Relaxed surfaces of GeSi2S6 (C2/c)

Miller indices refer to the conventional cell with roughly a = 12.5 Å, b = 12.9 Å, c = 5.9 Å, beta = 116.8°. A slab's termination, or an adsorbate's site, needn't be the most stable one. Unless it was free, the lattice is the bulk crystal's, which may come from another functional.

A (20-1) slab (6 Ge, 36 S and 12 Si atoms), relaxed in r2SCAN with the first 36 atoms held:
54
Lattice="8.9801 0 0 -0.072 8.9798 0 0 0 33.1755" pbc="T T F"
Si 2.913 4.402 11.923
S 8.368 1.251 12.063
S 2.728 6.53 12.116
S 4.896 3.712 12.413
Ge 8.535 3.386 12.753
S 8.18 7.023 13.093
S 5.417 0.188 13.391
S 1.688 3.57 13.444
Si 7.546 0.02 13.583
Si 5.36 3.938 14.48
S 2.238 0.388 14.619
S 7.489 3.77 14.672
S 4.655 5.915 14.97
Ge 4.371 0.572 15.31
S 8.011 0.245 15.65
S 1.126 6.408 15.947
S 4.538 2.706 16
Si 0.941 8.536 16.14
Si 4.876 6.381 17.036
S 1.351 3.23 17.175
S 4.691 8.509 17.228
S 6.859 5.691 17.526
Ge 1.518 5.365 17.866
S 1.235 0.022 18.206
S 7.38 2.167 18.504
S 3.651 5.549 18.557
Si 0.529 1.999 18.696
Si 7.323 5.917 19.592
S 4.201 2.366 19.731
S 0.472 5.748 19.784
S 6.618 7.894 20.082
Ge 6.334 2.551 20.422
S 0.993 2.224 20.762
S 6.501 4.685 21.113
S 3.089 8.387 21.06
Si 2.976 1.535 21.252
S 6.325 5.234 7.597
S 3.45 7.319 8.383
Si 5.353 6.451 8.752
S 0.25 7.301 9.536
S 2.559 4.118 9.858
Ge 2.214 6.354 9.975
S 5.997 7.352 10.541
S 8.005 4.388 10.838
Si 7.918 6.513 11.034
Si 6.879 8.403 22.141
S 6.865 1.549 22.338
S 8.8 7.565 22.635
Ge 3.603 8.562 23.2
S 3.33 1.819 23.318
S 5.568 7.616 23.64
Si 0.464 8.466 24.424
S 2.367 7.597 24.792
S 8.544 0.702 25.579
